Relaxed structures from a DFT study of these cases:
- a 2-atom Pd cluster on monolayer MoS2
- a single Pd adatom on monolayer MoS2
- a 3-atom Pd cluster on monolayer MoS2
- a 4-atom Pd cluster on monolayer MoS2
- a 5-atom Pd cluster on monolayer MoS2
- a 6-atom Pd cluster on monolayer MoS2

They can include metastable forms and reference structures, such as a clean host or a free molecule. Learned potentials proposed many of the starting structures, and made any amorphous part.

A slab (Mo16Pd4S32), relaxed in r2SCAN+rVV10:
52
Lattice="12.6896 0 0 6.3448 10.9895 0 0 0 21.6" pbc="T T F"
S 1.589 0.92 2.014
S 4.754 0.918 1.979
S 7.935 0.919 1.979
S 11.101 0.921 2.014
S 3.17 3.659 2.014
S 6.346 3.663 1.978
S 9.52 3.659 2.015
S 4.757 6.41 1.983
S 7.933 6.409 1.982
S 11.108 6.41 2.013
S 14.272 6.412 2.015
S 6.343 9.16 1.982
S 9.517 9.158 1.977
S 12.691 9.153 1.979
S 15.862 9.157 1.978
S 12.69 3.663 2.079
Mo 6.344 0 3.527
Mo 4.774 2.748 3.542
Mo 7.916 2.748 3.544
Mo 6.344 5.495 3.538
Mo 4.758 8.241 3.538
Mo 7.929 8.241 3.537
Mo 11.095 8.254 3.542
Mo 14.284 8.255 3.544
Mo 9.523 10.976 3.544
Mo 15.855 10.976 3.542
Mo 1.624 2.725 3.59
Mo 11.065 2.726 3.591
Mo 3.189 5.504 3.557
Mo 9.5 5.504 3.557
Mo 12.689 5.539 3.589
Mo 6.344 10.97 3.556
S 1.6 0.828 5.146
S 11.089 0.828 5.147
S 4.77 0.91 5.091
S 7.921 0.909 5.091
S 3.256 3.695 5.148
S 6.344 3.668 5.1
S 9.435 3.695 5.148
S 12.691 3.665 5.087
S 4.776 6.42 5.1
S 7.914 6.421 5.099
S 11.036 6.467 5.146
S 14.345 6.466 5.148
S 6.346 9.138 5.099
S 9.514 9.155 5.099
S 12.689 9.171 5.092
S 15.867 9.157 5.101
Pd 11.211 2.81 6.541
Pd 14.17 2.803 6.54
Pd 12.687 5.37 6.545
Pd 12.699 3.661 8.535

A slab (Mo16Pd4S32), relaxed in r2SCAN+rVV10:
52
Lattice="12.6896 0 0 6.3448 10.9895 0 0 0 21.6" pbc="T T F"
S 1.609 0.922 2.021
S 4.745 0.908 2.036
S 7.92 0.913 1.999
S 11.084 0.924 1.992
S 3.188 3.67 1.986
S 6.337 3.655 1.999
S 9.507 3.657 1.985
S 12.682 3.665 1.97
S 4.76 6.409 2.007
S 7.928 6.39 1.992
S 11.101 6.403 1.97
S 14.283 6.415 1.984
S 6.342 9.157 2.018
S 9.534 9.174 2.02
S 12.703 9.168 1.986
S 15.861 9.16 2.008
Mo 12.674 0.039 3.535
Mo 11.092 2.754 3.542
Mo 14.277 2.781 3.534
Mo 3.171 5.489 3.549
Mo 9.518 5.482 3.543
Mo 12.688 5.494 3.527
Mo 7.957 8.209 3.535
Mo 11.134 8.226 3.534
Mo 14.271 8.244 3.549
Mo 3.179 0.004 3.595
Mo 6.348 -0.001 3.567
Mo 9.502 0.009 3.56
Mo 7.926 2.745 3.552
Mo 4.759 2.751 3.567
Mo 6.345 5.477 3.56
Mo 17.428 8.231 3.557
S 6.373 9.174 5.048
S 7.928 0.925 5.117
S 11.063 0.946 5.136
S 1.541 1.019 5.14
S 3.167 3.67 5.109
S 6.351 3.656 5.117
S 9.517 3.663 5.103
S 12.682 3.68 5.088
S 4.754 6.359 5.142
S 7.937 6.361 5.135
S 11.114 6.395 5.088
S 14.269 6.407 5.093
S 9.583 9.066 5.14
S 12.693 9.15 5.109
S 15.815 9.18 5.142
S 4.808 0.944 5.178
Pd 9.386 10.913 6.506
Pd 4.937 8.347 6.563
Pd 7.821 8.369 6.634
Pd 6.396 10.835 6.629

A slab (Mo16Pd4S32), relaxed in r2SCAN+rVV10:
52
Lattice="12.6896 0 0 6.3448 10.9895 0 0 0 21.6" pbc="T T F"
S 1.585 0.922 2.015
S 4.758 0.916 1.98
S 7.932 0.916 1.98
S 11.104 0.923 2.016
S 3.167 3.661 2.016
S 6.345 3.663 1.975
S 9.524 3.66 2.016
S 4.755 6.408 1.98
S 7.934 6.408 1.98
S 11.109 6.407 2.015
S 14.271 6.407 2.016
S 6.344 9.162 1.98
S 9.517 9.158 1.974
S 12.69 9.158 1.98
S 15.862 9.159 1.975
S 12.69 3.664 2.08
Mo 6.344 0 3.534
Mo 4.774 2.748 3.541
Mo 7.916 2.749 3.541
Mo 6.344 5.495 3.535
Mo 4.759 8.241 3.534
Mo 7.929 8.241 3.534
Mo 11.094 8.254 3.541
Mo 14.284 8.255 3.541
Mo 9.523 10.976 3.541
Mo 15.856 10.976 3.541
Mo 1.624 2.725 3.592
Mo 11.066 2.725 3.593
Mo 3.19 5.505 3.56
Mo 9.498 5.504 3.559
Mo 12.689 5.539 3.592
Mo 6.343 10.969 3.559
S 1.603 0.826 5.147
S 11.088 0.826 5.149
S 4.765 0.912 5.092
S 7.924 0.912 5.091
S 3.259 3.694 5.149
S 6.345 3.668 5.098
S 9.432 3.695 5.149
S 12.691 3.664 5.089
S 4.78 6.423 5.1
S 7.91 6.423 5.098
S 11.033 6.47 5.148
S 14.346 6.47 5.149
S 6.345 9.133 5.098
S 9.514 9.156 5.097
S 12.69 9.166 5.092
S 15.867 9.155 5.098
Pd 11.202 2.805 6.533
Pd 14.179 2.797 6.532
Pd 12.684 5.386 6.531
Pd 12.699 3.67 8.513

A slab (Mo16Pd4S32), relaxed in r2SCAN+rVV10:
52
Lattice="12.6896 0 0 6.3448 10.9895 0 0 0 21.6" pbc="T T F"
S 1.586 0.915 1.972
S 4.777 0.905 2.017
S 11.085 0.905 2.017
S 3.173 3.664 1.972
S 6.342 3.66 1.971
S 9.52 3.66 1.971
S 12.689 3.664 1.972
S 4.755 6.41 1.971
S 7.931 6.411 1.964
S 11.107 6.41 1.971
S 14.276 6.432 2.017
S 6.344 9.161 1.971
S 9.518 9.161 1.971
S 7.931 0.895 2.068
S 12.708 9.168 2.068
S 15.844 9.169 2.068
Mo 0.012 0.001 3.54
Mo 3.16 0.001 3.54
Mo 1.586 2.747 3.53
Mo 4.752 2.757 3.54
Mo 7.931 2.782 3.544
Mo 11.11 2.758 3.54
Mo 3.178 5.484 3.54
Mo 6.344 5.494 3.523
Mo 9.518 5.494 3.523
Mo 12.685 5.484 3.54
Mo 4.789 8.225 3.544
Mo 7.931 8.243 3.524
Mo 11.073 8.225 3.544
Mo 6.317 0.016 3.611
Mo 9.545 0.016 3.611
Mo 14.276 8.21 3.611
S 1.586 0.921 5.093
S 3.168 3.661 5.093
S 6.336 3.684 5.091
S 9.526 3.684 5.091
S 12.694 3.661 5.093
S 4.772 6.393 5.091
S 7.931 6.41 5.075
S 11.09 6.393 5.091
S 6.367 9.155 5.091
S 9.495 9.155 5.091
S 4.647 0.98 5.164
S 7.931 1.025 5.168
S 11.214 0.98 5.163
S 14.276 6.282 5.164
S 12.595 9.103 5.167
S 15.957 9.103 5.168
Pd 6.318 0.015 6.496
Pd 9.544 0.015 6.496
Pd 14.275 8.211 6.496
Pd 14.276 10.074 8.303

A slab (Mo16Pd4S32), relaxed in PBEsol:
52
Lattice="12.5632 0 0 6.2816 10.8801 0 0 0 21.3849" pbc="T T F"
S 3.158 3.631 1.942
S 9.414 3.622 1.944
S 12.554 3.628 1.927
S 10.99 6.338 1.927
S 14.142 6.351 1.937
S 12.576 9.079 1.942
S 1.594 0.908 1.989
S 4.693 0.896 2
S 7.841 0.904 1.958
S 10.975 0.914 1.955
S 6.274 3.619 1.958
S 4.714 6.345 1.967
S 7.849 6.327 1.954
S 6.28 9.066 1.993
S 9.435 9.087 1.988
S 15.704 9.07 1.967
Mo 6.285 -0.001 3.531
Mo 9.408 0.01 3.524
Mo 12.546 0.046 3.51
Mo 4.712 2.724 3.531
Mo 7.849 2.718 3.514
Mo 10.982 2.728 3.506
Mo 14.135 2.757 3.495
Mo 3.14 5.434 3.508
Mo 6.283 5.422 3.524
Mo 9.424 5.427 3.506
Mo 12.563 5.44 3.485
Mo 7.883 8.122 3.509
Mo 11.026 8.143 3.495
Mo 17.248 8.145 3.524
Mo 14.127 8.162 3.508
Mo 3.148 0.004 3.57
S 6.302 9.078 5.003
S 7.848 0.918 5.084
S 10.94 0.945 5.113
S 1.523 1.027 5.112
S 3.134 3.636 5.073
S 6.289 3.618 5.084
S 9.422 3.626 5.072
S 12.555 3.647 5.052
S 4.703 6.284 5.112
S 7.859 6.282 5.112
S 11.007 6.33 5.052
S 14.127 6.343 5.054
S 9.503 8.966 5.112
S 12.568 9.056 5.073
S 15.646 9.091 5.112
S 4.771 0.941 5.151
Pd 9.301 10.81 6.438
Pd 4.859 8.246 6.487
Pd 7.752 8.262 6.544
Pd 6.319 10.744 6.542

A slab (Mo16Pd4S32), relaxed in rev-vdW-DF2:
52
Lattice="12.6803 0 0 6.3402 10.9815 0 0 0 21.5842" pbc="T T F"
S 1.607 0.918 2.013
S 4.737 0.905 2.024
S 7.915 0.912 1.98
S 11.078 0.921 1.977
S 3.184 3.666 1.968
S 6.332 3.654 1.98
S 9.503 3.656 1.967
S 12.674 3.661 1.952
S 4.757 6.405 1.992
S 7.923 6.387 1.976
S 11.092 6.4 1.952
S 14.274 6.411 1.963
S 6.338 9.15 2.014
S 9.524 9.169 2.013
S 12.692 9.161 1.968
S 15.85 9.153 1.992
Mo 12.663 0.042 3.543
Mo 7.922 2.744 3.546
Mo 11.085 2.753 3.538
Mo 14.267 2.781 3.532
Mo 3.169 5.485 3.543
Mo 9.512 5.478 3.538
Mo 12.68 5.49 3.518
Mo 7.953 8.2 3.541
Mo 11.127 8.219 3.532
Mo 14.259 8.238 3.543
Mo 3.177 0.004 3.604
Mo 9.496 0.01 3.556
Mo 4.757 2.75 3.562
Mo 6.342 5.473 3.556
Mo 17.414 8.223 3.56
Mo 12.685 10.98 3.562
S 7.922 0.926 5.126
S 11.047 0.95 5.147
S 3.165 3.669 5.117
S 6.348 3.652 5.126
S 9.509 3.66 5.113
S 12.671 3.682 5.095
S 4.749 6.349 5.15
S 7.931 6.348 5.147
S 11.109 6.387 5.095
S 14.257 6.401 5.097
S 12.685 9.143 5.117
S 6.366 9.165 5.062
S 15.798 9.174 5.15
S 4.814 0.949 5.186
S 1.535 1.025 5.152
S 9.579 9.052 5.151
Pd 9.386 10.909 6.528
Pd 4.917 8.331 6.59
Pd 7.822 8.346 6.661
Pd 6.381 10.84 6.657

A slab (Mo16Pd4S32), relaxed in PBEsol:
52
Lattice="12.5632 0 0 6.2816 10.8801 0 0 0 21.3849" pbc="T T F"
S 4.71 0.907 1.937
S 7.854 0.908 1.938
S 6.282 3.625 1.933
S 4.707 6.344 1.94
S 7.856 6.344 1.939
S 6.281 9.072 1.939
S 9.424 9.068 1.933
S 12.563 9.065 1.937
S 15.703 9.068 1.933
S 1.57 0.914 1.978
S 10.993 0.914 1.978
S 3.134 3.623 1.978
S 9.429 3.623 1.978
S 10.999 6.343 1.978
S 14.127 6.342 1.978
S 12.563 3.627 2.057
Mo 6.282 0 3.494
Mo 4.727 2.721 3.504
Mo 7.837 2.721 3.505
Mo 6.282 5.44 3.496
Mo 3.159 5.45 3.525
Mo 9.405 5.451 3.525
Mo 4.712 8.16 3.496
Mo 7.852 8.16 3.495
Mo 10.984 8.173 3.505
Mo 14.142 8.173 3.504
Mo 6.282 10.859 3.525
Mo 9.429 10.866 3.504
Mo 15.697 10.866 3.504
Mo 1.617 2.693 3.565
Mo 10.947 2.693 3.565
Mo 12.563 5.493 3.565
S 12.563 3.627 5.036
S 1.588 0.805 5.122
S 10.975 0.805 5.122
S 4.72 0.902 5.056
S 7.843 0.901 5.056
S 6.281 3.633 5.066
S 3.238 3.662 5.122
S 9.326 3.662 5.122
S 4.736 6.361 5.067
S 7.828 6.361 5.066
S 10.913 6.413 5.122
S 14.212 6.413 5.122
S 6.282 9.038 5.066
S 9.416 9.063 5.066
S 12.564 9.077 5.056
S 15.709 9.063 5.065
Pd 11.084 2.773 6.473
Pd 14.042 2.77 6.471
Pd 12.561 5.336 6.471
Pd 12.565 3.628 8.454

A slab (Mo16Pd4S32), relaxed in rev-vdW-DF2:
52
Lattice="12.6803 0 0 6.3402 10.9815 0 0 0 21.5842" pbc="T T F"
S 1.585 0.923 2.002
S 4.754 0.915 1.962
S 7.926 0.916 1.962
S 11.096 0.923 2.002
S 3.163 3.657 2.002
S 6.34 3.659 1.957
S 9.518 3.656 2.002
S 4.75 6.403 1.963
S 7.93 6.402 1.962
S 11.102 6.402 2.002
S 14.259 6.401 2.002
S 6.34 9.157 1.962
S 9.512 9.152 1.957
S 12.68 9.15 1.962
S 15.849 9.152 1.957
S 12.68 3.66 2.079
Mo 6.34 0 3.527
Mo 4.771 2.746 3.537
Mo 7.909 2.746 3.537
Mo 6.34 5.491 3.529
Mo 4.756 8.236 3.528
Mo 7.925 8.236 3.528
Mo 11.087 8.249 3.538
Mo 14.274 8.249 3.536
Mo 9.517 10.967 3.537
Mo 15.843 10.967 3.537
Mo 1.629 2.72 3.599
Mo 11.052 2.72 3.599
Mo 3.189 5.502 3.557
Mo 9.492 5.502 3.557
Mo 12.68 5.541 3.599
Mo 6.34 10.96 3.557
S 4.764 0.91 5.099
S 7.917 0.91 5.099
S 6.34 3.667 5.107
S 12.68 3.66 5.091
S 4.78 6.42 5.109
S 7.901 6.42 5.108
S 6.34 9.122 5.108
S 9.504 9.148 5.107
S 15.856 9.148 5.107
S 12.681 9.161 5.099
S 1.603 0.815 5.16
S 11.078 0.816 5.16
S 3.265 3.695 5.16
S 9.416 3.695 5.16
S 11.017 6.471 5.16
S 14.343 6.471 5.16
Pd 11.186 2.798 6.555
Pd 14.174 2.794 6.554
Pd 12.677 5.388 6.554
Pd 12.682 3.662 8.559

A slab (Mo16Pd5S32), relaxed in r2SCAN+rVV10:
53
Lattice="12.6896 0 0 6.3448 10.9895 0 0 0 21.6" pbc="T T F"
S 1.587 0.903 1.997
S 4.754 0.901 1.995
S 7.919 0.923 1.987
S 11.114 0.925 1.988
S 3.172 3.612 1.967
S 6.348 3.656 2
S 9.516 3.67 2
S 12.686 3.656 2.001
S 4.787 6.423 1.984
S 7.947 6.417 2.015
S 11.091 6.417 2.016
S 14.25 6.422 1.984
S 9.517 9.15 2.011
S 6.359 9.165 2.012
S 12.674 9.163 2.012
S 15.864 9.182 2.002
Mo 9.517 0.032 3.541
Mo 4.756 2.728 3.55
Mo 3.173 5.459 3.474
Mo 6.362 5.485 3.541
Mo 12.673 5.484 3.542
Mo 14.273 8.269 3.54
Mo 17.451 8.269 3.542
Mo 0.005 0.004 3.562
Mo 6.337 0.003 3.56
Mo 1.586 2.729 3.551
Mo 7.929 2.743 3.553
Mo 11.104 2.743 3.553
Mo 9.519 5.5 3.571
Mo 7.939 8.247 3.578
Mo 11.093 8.246 3.578
Mo 9.515 10.983 3.559
S 4.72 6.386 5.045
S 14.32 6.388 5.044
S 1.593 0.912 5.117
S 4.753 0.912 5.115
S 7.927 0.922 5.107
S 11.106 0.921 5.111
S 3.173 3.647 5.108
S 6.34 3.623 5.132
S 12.694 3.623 5.135
S 9.516 3.659 5.109
S 9.517 9.171 5.131
S 12.671 9.175 5.149
S 15.862 9.245 5.137
S 7.947 6.42 5.151
S 11.089 6.42 5.152
S 6.367 9.176 5.151
Pd 6.067 5.57 6.636
Pd 12.971 5.566 6.628
Pd 4.663 8.056 6.61
Pd 14.373 8.052 6.614
Pd 15.864 5.612 6.711

A slab (Mo16Pd5S32), relaxed in r2SCAN+rVV10:
53
Lattice="12.6896 0 0 6.3448 10.9895 0 0 0 21.6" pbc="T T F"
S 1.583 0.915 1.968
S 4.76 0.919 2.035
S 7.932 0.918 2.036
S 11.108 0.914 1.967
S 3.172 3.662 2.009
S 9.517 3.663 2.009
S 12.69 3.671 1.967
S 4.757 6.409 1.994
S 7.934 6.411 1.995
S 11.105 6.426 1.986
S 14.273 6.423 1.984
S 6.346 9.145 1.981
S 9.517 9.143 1.983
S 15.863 9.143 1.981
S 12.687 9.173 2.009
S 6.346 3.639 2.069
Mo 11.123 2.747 3.532
Mo 14.256 2.747 3.534
Mo 12.688 5.499 3.535
Mo 15.847 5.511 3.549
Mo 4.757 8.238 3.545
Mo 7.934 8.24 3.546
Mo 6.345 10.987 3.526
Mo 9.491 10.974 3.534
Mo 15.889 10.972 3.535
Mo 4.71 2.735 3.594
Mo 7.979 2.735 3.594
Mo 6.344 5.525 3.556
Mo 9.531 5.511 3.55
Mo 11.105 8.243 3.557
Mo 14.272 8.243 3.553
Mo 12.688 10.97 3.583
S 1.57 0.913 5.087
S 11.12 0.913 5.087
S 3.052 3.723 5.143
S 6.345 3.696 5.092
S 9.639 3.722 5.144
S 12.689 3.667 5.091
S 4.732 6.428 5.13
S 7.957 6.427 5.133
S 11.118 6.416 5.104
S 14.261 6.418 5.101
S 12.692 9.131 5.14
S 6.345 9.164 5.091
S 9.507 9.155 5.103
S 15.873 9.152 5.101
S 4.692 0.85 5.16
S 7.998 0.847 5.158
Pd 4.721 2.843 6.498
Pd 7.968 2.832 6.492
Pd 6.342 0.55 6.807
Pd 6.35 5.123 6.803
Pd 6.349 2.938 8.528

A slab (Mo16Pd5S32), relaxed in r2SCAN+rVV10:
53
Lattice="12.6896 0 0 6.3448 10.9895 0 0 0 21.6" pbc="T T F"
S 1.556 0.931 1.988
S 4.789 0.931 1.99
S 7.943 0.919 2.02
S 11.09 0.919 2.019
S 3.173 3.683 2.005
S 6.357 3.667 2.015
S 9.517 3.654 2.008
S 12.678 3.667 2.013
S 4.769 6.42 1.984
S 7.931 6.396 1.991
S 11.104 6.396 1.99
S 14.265 6.42 1.984
S 9.518 9.105 1.952
S 6.338 9.153 1.999
S 12.695 9.154 2
S 15.862 9.167 1.999
Mo 14.273 2.777 3.549
Mo 15.862 5.527 3.537
Mo 7.934 8.224 3.543
Mo 11.101 8.224 3.543
Mo 9.517 10.946 3.467
Mo 19.017 10.977 3.548
Mo 9.517 0.003 3.574
Mo 4.761 2.777 3.552
Mo 7.94 2.751 3.578
Mo 11.095 2.751 3.577
Mo 6.351 5.501 3.559
Mo 9.517 5.49 3.555
Mo 12.684 5.501 3.558
Mo 4.758 8.237 3.551
Mo 14.276 8.237 3.55
Mo 12.707 10.977 3.551
S 1.642 0.885 5.045
S 4.7 0.885 5.046
S 9.518 3.678 5.128
S 3.171 3.765 5.148
S 4.76 6.417 5.107
S 7.938 6.41 5.111
S 11.097 6.409 5.111
S 14.274 6.417 5.106
S 6.349 9.106 5.135
S 9.517 9.142 5.098
S 12.686 9.104 5.136
S 15.862 9.15 5.109
S 7.954 0.929 5.16
S 11.083 0.929 5.159
S 6.379 3.69 5.156
S 12.657 3.689 5.155
Pd 0.242 0.077 6.588
Pd 6.104 0.077 6.585
Pd 1.649 2.594 6.572
Pd 4.695 2.595 6.57
Pd 3.173 0.19 6.761

A slab (Mo16Pd5S32), relaxed in r2SCAN+rVV10:
53
Lattice="12.6896 0 0 6.3448 10.9895 0 0 0 21.6" pbc="T T F"
S 7.936 0.913 1.946
S 1.597 0.9 2.022
S 4.746 0.882 2.004
S 11.107 0.926 1.959
S 3.168 3.665 2.007
S 6.368 3.69 2.005
S 9.53 3.684 1.981
S 12.68 3.676 1.992
S 4.777 6.409 2.022
S 7.92 6.413 2.044
S 11.089 6.419 2.007
S 14.26 6.412 1.992
S 6.363 9.147 1.982
S 12.679 9.136 1.982
S 9.51 9.166 2.044
S 15.855 9.15 1.96
Mo 9.517 0 3.505
Mo 4.798 2.725 3.519
Mo 7.96 2.733 3.523
Mo 14.242 2.746 3.54
Mo 11.099 2.753 3.54
Mo 15.846 5.524 3.541
Mo 14.269 8.244 3.54
Mo 17.446 8.27 3.531
Mo 12.716 10.971 3.523
Mo 19.009 10.977 3.531
Mo 6.353 5.498 3.597
Mo 9.521 5.497 3.574
Mo 12.674 5.505 3.559
Mo 7.93 8.243 3.589
Mo 11.104 8.238 3.574
Mo 9.519 10.981 3.597
S 3.196 3.649 5.047
S 1.477 0.911 5.142
S 4.87 0.912 5.134
S 7.958 0.9 5.073
S 11.081 0.911 5.078
S 6.403 3.569 5.134
S 9.519 3.648 5.104
S 12.648 3.685 5.138
S 11.104 6.41 5.131
S 14.236 6.435 5.138
S 4.709 6.507 5.143
S 6.325 9.17 5.108
S 12.703 9.163 5.104
S 15.854 9.179 5.078
S 7.974 6.429 5.189
S 9.523 9.112 5.189
Pd 3.184 0.19 6.516
Pd 6.188 5.391 6.515
Pd 1.785 2.805 6.624
Pd 3.221 5.295 6.622
Pd 4.634 2.82 6.695

A slab (Mo16Pd5S32), relaxed in r2SCAN+rVV10:
53
Lattice="12.6896 0 0 6.3448 10.9895 0 0 0 21.6" pbc="T T F"
S 1.578 0.923 1.976
S 11.107 0.921 1.974
S 3.194 3.65 2.027
S 9.505 3.656 2.01
S 12.7 3.66 1.979
S 4.75 6.414 1.976
S 7.933 6.41 1.962
S 11.11 6.406 1.965
S 14.284 6.403 1.978
S 6.336 9.162 1.969
S 9.518 9.157 1.962
S 12.69 9.171 2.01
S 15.862 9.151 1.974
S 4.771 0.925 2.063
S 7.904 0.932 2.07
S 6.343 3.648 2.063
Mo 12.686 0.003 3.533
Mo 11.121 2.749 3.541
Mo 6.346 5.533 3.539
Mo 9.527 5.508 3.532
Mo 12.693 5.493 3.533
Mo 7.931 8.242 3.517
Mo 11.096 8.226 3.531
Mo 14.283 8.226 3.541
Mo 17.445 8.243 3.535
Mo 9.484 10.97 3.539
Mo 15.891 10.973 3.534
Mo 14.27 2.748 3.553
Mo 4.737 2.76 3.615
Mo 7.958 2.781 3.607
Mo 15.859 5.499 3.552
Mo 12.674 10.948 3.606
S 1.567 0.909 5.098
S 8.007 0.872 5.134
S 11.114 0.916 5.103
S 12.692 3.67 5.1
S 4.755 6.429 5.098
S 7.941 6.434 5.085
S 11.107 6.409 5.089
S 14.273 6.405 5.1
S 9.503 9.138 5.085
S 15.868 9.149 5.104
S 6.35 9.156 5.079
S 4.648 0.851 5.169
S 3.091 3.711 5.177
S 9.637 3.74 5.152
S 6.345 3.791 5.171
S 12.682 9.015 5.151
Pd 4.799 2.721 6.528
Pd 7.981 2.812 6.486
Pd 12.657 10.912 6.487
Pd 8.918 0.343 7.114
Pd 6.535 1.722 8.325

A slab (Mo16Pd5S32), relaxed in PBEsol:
53
Lattice="12.5632 0 0 6.2816 10.8801 0 0 0 21.3849" pbc="T T F"
S 7.851 6.331 1.949
S 10.993 6.331 1.95
S 4.724 6.356 1.943
S 14.121 6.356 1.943
S 9.423 9.005 1.905
S 1.532 0.928 1.954
S 4.751 0.927 1.954
S 7.866 0.909 1.984
S 10.979 0.909 1.984
S 3.141 3.644 1.974
S 6.294 3.629 1.979
S 9.422 3.616 1.969
S 12.551 3.629 1.979
S 6.274 9.063 1.96
S 12.57 9.063 1.96
S 15.704 9.078 1.96
Mo 9.423 10.832 3.42
Mo 9.422 0.003 3.543
Mo 7.862 2.724 3.544
Mo 10.983 2.724 3.544
Mo 4.716 2.753 3.524
Mo 14.129 2.753 3.525
Mo 6.287 5.446 3.523
Mo 9.422 5.436 3.516
Mo 12.557 5.446 3.523
Mo 15.704 5.476 3.499
Mo 7.855 8.142 3.505
Mo 10.989 8.142 3.505
Mo 4.711 8.154 3.514
Mo 14.134 8.154 3.513
Mo 12.584 10.865 3.519
Mo 18.824 10.865 3.519
S 1.638 0.868 4.998
S 4.644 0.868 4.998
S 7.88 0.924 5.132
S 10.966 0.924 5.132
S 9.422 3.645 5.096
S 3.141 3.746 5.12
S 6.325 3.659 5.129
S 12.52 3.659 5.129
S 7.861 6.346 5.077
S 10.984 6.346 5.077
S 4.713 6.353 5.073
S 14.132 6.353 5.073
S 6.286 9.002 5.103
S 12.559 9.002 5.104
S 9.422 9.056 5.065
S 15.704 9.056 5.076
Pd 0.216 0.063 6.507
Pd 6.067 0.062 6.506
Pd 1.629 2.581 6.492
Pd 4.654 2.581 6.492
Pd 3.141 0.162 6.696

A slab (Mo16Pd5S32), relaxed in rev-vdW-DF2:
53
Lattice="12.6803 0 0 6.3402 10.9815 0 0 0 21.5842" pbc="T T F"
S 9.511 9.098 1.935
S 1.554 0.931 1.981
S 4.786 0.932 1.981
S 7.937 0.918 2.005
S 11.084 0.918 2.005
S 9.51 3.649 1.991
S 3.17 3.677 1.997
S 6.351 3.662 2.001
S 12.67 3.662 2.001
S 4.765 6.416 1.967
S 7.925 6.392 1.972
S 11.096 6.393 1.973
S 14.255 6.415 1.966
S 6.333 9.148 1.984
S 12.685 9.148 1.985
S 15.852 9.161 1.982
Mo 9.51 5.487 3.548
Mo 15.85 5.525 3.534
Mo 4.754 8.23 3.547
Mo 7.929 8.218 3.537
Mo 11.092 8.218 3.54
Mo 14.266 8.23 3.545
Mo 9.51 10.936 3.468
Mo 9.51 0.003 3.571
Mo 7.935 2.75 3.575
Mo 11.085 2.75 3.574
Mo 4.759 2.775 3.557
Mo 14.262 2.775 3.557
Mo 6.346 5.497 3.553
Mo 12.675 5.497 3.553
Mo 12.698 10.969 3.552
Mo 19.003 10.969 3.552
S 1.646 0.88 5.058
S 4.694 0.88 5.059
S 9.511 3.678 5.136
S 4.758 6.412 5.115
S 7.933 6.405 5.118
S 11.088 6.404 5.119
S 14.263 6.413 5.114
S 6.345 9.094 5.141
S 9.509 9.136 5.107
S 12.678 9.094 5.141
S 15.849 9.142 5.116
S 7.95 0.929 5.167
S 11.071 0.929 5.167
S 6.379 3.691 5.164
S 12.642 3.691 5.164
S 3.17 3.767 5.156
Pd 0.225 0.067 6.614
Pd 6.117 0.067 6.613
Pd 1.642 2.607 6.598
Pd 4.699 2.607 6.597
Pd 3.171 0.176 6.803

A slab (Mo16Pd5S32), relaxed in PBEsol:
53
Lattice="12.5632 0 0 6.2816 10.8801 0 0 0 21.3849" pbc="T T F"
S 1.566 0.917 1.937
S 10.998 0.919 1.929
S 12.576 3.622 1.943
S 4.7 6.346 1.937
S 7.852 6.346 1.92
S 11.002 6.341 1.923
S 14.144 6.338 1.943
S 6.274 9.071 1.926
S 9.423 9.067 1.92
S 15.696 9.056 1.929
S 4.725 0.918 2.033
S 7.817 0.927 2.035
S 3.169 3.61 1.993
S 6.279 3.609 2.034
S 9.411 3.615 1.973
S 12.568 9.083 1.973
Mo 12.558 0.005 3.492
Mo 11.011 2.721 3.508
Mo 14.131 2.72 3.52
Mo 12.567 5.438 3.498
Mo 15.702 5.442 3.52
Mo 6.282 5.482 3.505
Mo 9.432 5.454 3.491
Mo 10.985 8.145 3.491
Mo 14.142 8.144 3.508
Mo 7.851 8.16 3.478
Mo 17.268 8.162 3.492
Mo 9.386 10.858 3.505
Mo 15.735 10.862 3.487
Mo 4.69 2.732 3.592
Mo 7.882 2.756 3.579
Mo 12.547 10.836 3.579
S 7.867 6.371 5.05
S 9.409 9.042 5.05
S 6.284 9.065 5.04
S 4.591 0.835 5.14
S 1.546 0.898 5.064
S 7.939 0.856 5.09
S 10.998 0.901 5.069
S 12.568 3.634 5.069
S 9.554 3.714 5.122
S 6.284 3.766 5.14
S 10.995 6.345 5.054
S 14.13 6.339 5.069
S 4.706 6.373 5.064
S 12.553 8.909 5.122
S 15.711 9.065 5.07
S 3.052 3.678 5.154
Pd 7.909 2.784 6.431
Pd 12.535 10.799 6.432
Pd 4.752 2.696 6.477
Pd 8.852 0.327 7.047
Pd 6.477 1.701 8.268

A slab (Mo16Pd5S32), relaxed in rev-vdW-DF2:
53
Lattice="12.6803 0 0 6.3402 10.9815 0 0 0 21.5842" pbc="T T F"
S 7.926 6.404 1.946
S 11.102 6.402 1.949
S 6.333 9.155 1.949
S 9.512 9.152 1.946
S 1.582 0.923 1.959
S 11.098 0.923 1.953
S 3.197 3.645 2.014
S 9.495 3.65 1.999
S 12.691 3.657 1.962
S 4.747 6.405 1.959
S 14.273 6.399 1.962
S 15.845 9.144 1.953
S 12.682 9.169 1.999
S 4.771 0.924 2.059
S 7.894 0.933 2.063
S 6.34 3.642 2.059
Mo 12.677 0.004 3.523
Mo 11.113 2.746 3.538
Mo 14.26 2.745 3.548
Mo 6.341 5.532 3.539
Mo 9.519 5.505 3.527
Mo 12.684 5.489 3.529
Mo 15.848 5.495 3.547
Mo 7.925 8.236 3.512
Mo 11.087 8.221 3.527
Mo 14.274 8.22 3.538
Mo 17.431 8.237 3.524
Mo 9.475 10.96 3.539
Mo 15.882 10.963 3.526
Mo 4.733 2.758 3.623
Mo 7.955 2.779 3.617
Mo 12.666 10.939 3.617
S 1.56 0.908 5.105
S 8.013 0.864 5.145
S 11.107 0.912 5.108
S 12.684 3.666 5.108
S 4.748 6.431 5.105
S 7.938 6.431 5.094
S 11.099 6.404 5.098
S 14.262 6.399 5.108
S 9.495 9.128 5.094
S 15.858 9.143 5.109
S 6.342 9.15 5.082
S 4.638 0.848 5.182
S 3.077 3.715 5.187
S 9.641 3.744 5.163
S 6.34 3.795 5.182
S 12.673 8.996 5.163
Pd 7.982 2.817 6.51
Pd 12.645 10.897 6.511
Pd 4.782 2.729 6.551
Pd 8.928 0.334 7.146
Pd 6.518 1.728 8.366
